Relaxed crystal structures

MgMo2O7 (Pa-3), relaxed in r2SCAN+U:
{"group": "Pa-3", "cell": {"a": 8.944}, "sites": [["Mg", "4a", 0, 0, 0], ["Mo", "8c", 0.3787, 0.3787, 0.3787], ["O", "4b", 0.5, 0.5, 0.5], ["O", "24d", 0.1937, 0.3941, 0.4339]]}
